Relaxed structures from a DFT study of N on C's site next to a vacancy of Si in SiC (P63mc)

They can include metastable forms and reference structures, such as a clean host or a free molecule. Learned potentials proposed many of the starting structures, and made any amorphous part.

A periodic cell (C199NSi199, charge -2, net moment 1 μB), relaxed in r2SCAN:
399
Lattice="15.3894 0 0 -7.6947 13.3276 0 0 0 20.1543" pbc="T T T"
Si 0.001 0.001 -0.001
Si 3.077 0.001 -0.001
Si 6.154 0 0
Si 9.233 0.001 0
Si 12.311 0.001 0
Si -1.54 2.666 0.001
Si 1.539 2.664 -0.001
Si 4.616 2.664 -0.001
Si 7.694 2.666 0.001
Si 10.772 2.666 0
Si -3.078 5.331 0
Si -0.001 5.331 0
Si 3.077 5.33 -0.002
Si 6.156 5.33 -0.001
Si 9.233 5.331 0
Si -4.617 7.997 0.001
Si -1.54 7.996 0
Si 1.538 7.996 -0.002
Si 4.617 7.996 -0.002
Si 7.695 7.997 0
Si -6.155 10.664 -0.001
Si -3.079 10.664 0
Si -0.001 10.663 -0.001
Si 3.078 10.663 -0.001
Si 6.156 10.663 -0.001
C -0.001 0.001 1.889
C 3.076 0.001 1.888
C 6.154 0 1.89
C 9.234 0.001 1.888
C 12.311 0.001 1.89
C -1.54 2.667 1.89
C 1.538 2.666 1.889
C 4.615 2.666 1.889
C 7.694 2.666 1.889
C 10.771 2.666 1.89
C -3.079 5.332 1.89
C -0.001 5.332 1.889
C 3.077 5.332 1.888
C 6.156 5.332 1.888
C 9.233 5.332 1.89
C -4.617 7.997 1.89
C -1.539 7.997 1.888
C 1.539 7.997 1.888
C 4.617 7.997 1.888
C 7.694 7.997 1.888
C -6.156 10.664 1.889
C -3.079 10.664 1.89
C 0.001 10.662 1.887
C 3.078 10.663 1.888
C 6.155 10.663 1.888
Si -0.001 1.778 2.523
Si 3.076 1.776 2.525
Si 6.154 1.777 2.523
Si 9.232 1.777 2.523
Si 12.31 1.778 2.522
Si -1.54 4.444 2.522
Si 1.538 4.442 2.522
Si 4.616 4.443 2.52
Si 7.693 4.442 2.523
Si 10.771 4.443 2.522
Si -3.079 7.11 2.522
Si 0 7.109 2.521
Si 3.078 7.108 2.521
Si 6.156 7.108 2.521
Si 9.233 7.109 2.522
Si -4.617 9.775 2.522
Si -1.539 9.775 2.52
Si 1.539 9.774 2.52
Si 4.617 9.774 2.521
Si 7.694 9.775 2.52
Si -6.156 12.442 2.524
Si -3.083 12.443 2.527
Si -0.001 12.439 2.52
Si 3.077 12.44 2.522
Si 6.156 12.441 2.522
C -0.003 1.779 4.416
C 3.074 1.778 4.416
C 6.154 1.777 4.414
C 9.231 1.778 4.416
C 12.309 1.779 4.416
C -1.541 4.445 4.416
C 1.538 4.443 4.416
C 4.616 4.445 4.41
C 7.694 4.443 4.417
C 10.771 4.444 4.416
C -3.079 7.111 4.416
C 0 7.11 4.415
C 3.078 7.109 4.415
C 6.156 7.109 4.415
C 9.233 7.11 4.416
C -4.617 9.776 4.414
C -1.538 9.775 4.411
C 1.54 9.774 4.414
C 4.617 9.774 4.415
C 7.693 9.774 4.412
C -6.158 12.443 4.416
C -3.087 12.445 4.42
C 0.001 12.438 4.409
C 3.077 12.44 4.415
C 6.155 12.441 4.416
Si 0.001 0.002 5.047
Si 9.23 -0.001 5.043
Si 12.31 0.001 5.042
Si -1.54 2.667 5.043
Si 1.539 2.665 5.048
Si 4.614 2.667 5.045
Si 7.689 2.663 5.047
Si 10.769 2.666 5.043
Si -3.079 5.334 5.042
Si 0 5.333 5.042
Si 3.079 5.33 5.042
Si 6.154 5.33 5.043
Si 9.231 5.332 5.043
Si -4.618 8.002 5.044
Si -1.539 8.001 5.042
Si 1.539 7.997 5.041
Si 4.617 7.997 5.041
Si 7.694 7.999 5.042
Si -6.158 10.666 5.041
Si -3.077 10.667 5.042
Si 0 10.664 5.042
Si 3.078 10.663 5.041
Si 6.157 10.664 5.042
Si -1.541 13.325 5.046
Si 3.069 0.007 5.068
C -0.003 0.004 6.932
C 9.232 0 6.928
C 12.309 0.002 6.927
C 1.534 2.667 6.931
C 4.61 2.67 6.912
C 7.689 2.663 6.932
C 10.769 2.667 6.929
C 13.847 2.669 6.929
C -3.08 5.335 6.929
C -0.002 5.335 6.927
C 3.077 5.331 6.928
C 6.155 5.331 6.928
C 9.232 5.333 6.929
C -4.617 8.003 6.931
C -1.539 8 6.927
C 1.54 7.996 6.928
C 4.618 7.997 6.928
C 7.696 8 6.928
C -6.159 10.667 6.916
C -3.072 10.667 6.915
C 0.004 10.661 6.927
C 3.08 10.663 6.928
C 6.157 10.665 6.929
C -1.538 13.318 6.912
C 3.059 0.016 6.962
Si 1.52 0.901 7.603
Si 4.627 0.891 7.607
Si 7.681 0.882 7.573
Si 10.768 0.888 7.562
Si 13.847 0.89 7.566
Si 3.081 3.544 7.557
Si 6.143 3.546 7.572
Si -0.002 3.558 7.566
Si 9.225 3.553 7.563
Si 12.308 3.557 7.561
Si -1.54 6.225 7.561
Si 1.54 6.218 7.56
Si 4.617 6.216 7.56
Si 7.691 6.222 7.562
Si 10.77 6.226 7.562
Si -3.077 8.899 7.567
Si 0.001 8.888 7.561
Si 3.079 8.885 7.56
Si 6.158 8.888 7.56
Si 9.234 8.899 7.566
Si -4.612 11.561 7.572
Si -1.541 11.557 7.561
Si 1.539 11.552 7.561
Si 4.618 11.553 7.56
Si 7.703 11.557 7.557
N 1.297 1.026 9.344
C 4.765 0.957 9.385
C 3.063 3.524 9.446
C -4.605 11.366 9.388
C 7.711 11.584 9.449
C 7.724 0.878 9.462
C 10.777 0.89 9.455
C 13.831 0.891 9.458
C -0.01 3.571 9.457
C 6.155 3.575 9.461
C 9.23 3.557 9.456
C 12.305 3.56 9.454
C -1.539 6.222 9.454
C 1.54 6.217 9.454
C 4.613 6.216 9.454
C 7.695 6.228 9.455
C 10.77 6.226 9.456
C -3.062 8.878 9.459
C 0.007 8.883 9.455
C 3.081 8.885 9.454
C 6.159 8.894 9.454
C 9.225 8.888 9.458
C -1.524 11.548 9.451
C 1.548 11.548 9.455
C 4.62 11.553 9.454
Si 1.522 2.628 10.049
Si 0.02 0.042 10.053
Si 6.124 0.015 10.065
Si 9.24 0.002 10.078
Si 12.309 0.005 10.078
Si 4.611 2.606 10.067
Si 7.682 2.658 10.072
Si 10.767 2.667 10.076
Si 13.846 2.67 10.075
Si -3.08 5.337 10.076
Si -0.003 5.333 10.077
Si 3.074 5.306 10.072
Si 6.157 5.33 10.078
Si 9.231 5.334 10.076
Si -4.614 8.011 10.076
Si -1.535 7.997 10.078
Si 1.542 7.993 10.076
Si 4.619 7.995 10.076
Si 7.697 8.001 10.079
Si -6.143 10.691 10.092
Si -3.068 10.683 10.086
Si 0.001 10.666 10.075
Si 3.082 10.662 10.076
Si 6.169 10.679 10.075
C 0.013 0.011 11.942
C 1.536 2.644 11.938
C 12.312 0 11.967
C 4.614 2.659 11.964
C 7.693 2.664 11.967
C 10.771 2.666 11.967
C 13.848 2.667 11.967
C -3.079 5.333 11.967
C 0.001 5.33 11.966
C 3.078 5.323 11.962
C 6.154 5.332 11.969
C 9.232 5.332 11.967
C -4.616 8 11.968
C -1.534 7.995 11.969
C 1.542 7.994 11.966
C 4.618 7.996 11.966
C 7.693 7.998 11.969
C -6.158 10.664 11.975
C -3.071 10.661 11.972
C 0.005 10.66 11.967
C 3.082 10.661 11.967
C 6.161 10.666 11.964
C -1.537 13.324 11.966
C 1.544 13.325 11.97
C -4.62 13.315 12.111
Si 3.08 1.717 12.566
Si 0.008 1.772 12.588
Si 6.143 1.766 12.587
Si 9.228 1.775 12.592
Si 12.312 1.778 12.593
Si -1.538 4.442 12.593
Si 1.541 4.42 12.578
Si 4.616 4.422 12.587
Si 7.691 4.438 12.592
Si 10.771 4.443 12.593
Si -3.078 7.113 12.593
Si 0.002 7.105 12.595
Si 3.079 7.1 12.591
Si 6.157 7.105 12.596
Si 9.235 7.112 12.593
Si -4.613 9.787 12.592
Si -1.542 9.78 12.595
Si 1.539 9.774 12.594
Si 4.622 9.775 12.592
Si 7.704 9.78 12.596
Si -0.011 12.444 12.59
Si 3.079 12.44 12.596
Si 6.172 12.449 12.581
Si -6.111 12.464 12.58
Si -3.116 12.463 12.576
C 0.002 1.775 14.491
C 3.076 1.8 14.5
C 6.154 1.774 14.494
C 9.233 1.776 14.493
C 12.311 1.778 14.492
C -1.54 4.442 14.491
C 1.538 4.439 14.482
C 4.619 4.444 14.49
C 7.695 4.441 14.492
C 10.772 4.443 14.492
C -3.077 7.109 14.493
C 0.002 7.106 14.493
C 3.079 7.106 14.49
C 6.156 7.107 14.494
C 9.234 7.108 14.493
C -4.616 9.777 14.496
C -1.534 9.769 14.495
C 1.542 9.772 14.493
C 4.618 9.773 14.491
C 7.692 9.769 14.494
C -6.182 12.425 14.508
C -3.055 12.426 14.507
C 0.006 12.437 14.493
C 3.08 12.438 14.494
C 6.156 12.441 14.485
Si 12.315 -0.001 15.109
Si -1.534 2.662 15.11
Si 1.548 2.662 15.111
Si 4.609 2.663 15.11
Si 7.688 2.661 15.11
Si 10.771 2.664 15.111
Si -3.078 5.332 15.112
Si 0.003 5.327 15.108
Si 3.078 5.324 15.105
Si 6.154 5.328 15.11
Si 9.232 5.331 15.111
Si -4.616 8.003 15.112
Si -1.537 7.998 15.112
Si 1.541 7.995 15.111
Si 4.618 7.995 15.111
Si 7.694 7.997 15.112
Si -6.161 10.668 15.115
Si -3.072 10.669 15.115
Si 0 10.663 15.111
Si 3.079 10.661 15.112
Si 6.159 10.664 15.108
Si -7.691 13.321 15.115
Si -4.617 13.326 15.066
Si -1.542 13.32 15.113
Si 1.538 13.326 15.111
C 3.077 -0.001 16.992
C 6.16 0.001 17.01
C 9.234 0 17.005
C 12.312 0.001 17.003
C 15.385 0.003 17.01
C -1.54 2.666 17.004
C 1.535 2.666 17.008
C 4.62 2.666 17.008
C 7.695 2.666 17.005
C 10.772 2.666 17.004
C -3.078 5.331 17.004
C 0 5.329 17.002
C 3.077 5.329 17.001
C 6.156 5.33 17.004
C 9.234 5.331 17.005
C -4.617 7.995 17.006
C -1.539 7.995 17.006
C 1.54 7.996 17.004
C 4.617 7.996 17.004
C 7.695 7.996 17.006
C -3.077 10.657 17.011
C 0.001 10.662 17.005
C 3.079 10.662 17.004
C 6.156 10.663 17.003
C 9.234 10.658 17.011
Si 1.543 0.886 17.627
Si 4.613 0.885 17.627
Si 7.693 0.889 17.635
Si 10.773 0.888 17.632
Si 13.852 0.889 17.635
Si 0.001 3.552 17.634
Si 3.078 3.55 17.631
Si 6.155 3.551 17.634
Si 9.232 3.553 17.633
Si 12.312 3.554 17.633
Si -1.538 6.219 17.632
Si 1.539 6.217 17.631
Si 4.616 6.217 17.631
Si 7.694 6.219 17.633
Si 10.772 6.22 17.633
Si -3.079 8.886 17.636
Si 0 8.885 17.632
Si 3.078 8.885 17.632
Si 6.157 8.886 17.632
Si 9.235 8.886 17.636
Si -4.616 11.555 17.628
Si -1.541 11.552 17.633
Si 1.539 11.551 17.633
Si 4.618 11.552 17.632
Si 7.697 11.552 17.633
C 1.539 0.889 19.53
C 4.616 0.888 19.53
C 7.695 0.889 19.533
C 10.773 0.889 19.53
C 13.849 0.89 19.533
C -0.002 3.555 19.532
C 3.077 3.554 19.531
C 6.156 3.554 19.532
C 9.233 3.554 19.531
C 12.311 3.555 19.531
C -1.539 6.219 19.53
C 1.538 6.219 19.529
C 4.616 6.219 19.529
C 7.695 6.219 19.53
C 10.772 6.219 19.531
C -3.078 8.884 19.534
C 0 8.885 19.53
C 3.078 8.885 19.53
C 6.156 8.886 19.53
C 9.234 8.884 19.533
C -4.617 11.552 19.53
C -1.539 11.55 19.532
C 1.539 11.551 19.53
C 4.617 11.552 19.53
C 7.694 11.551 19.532
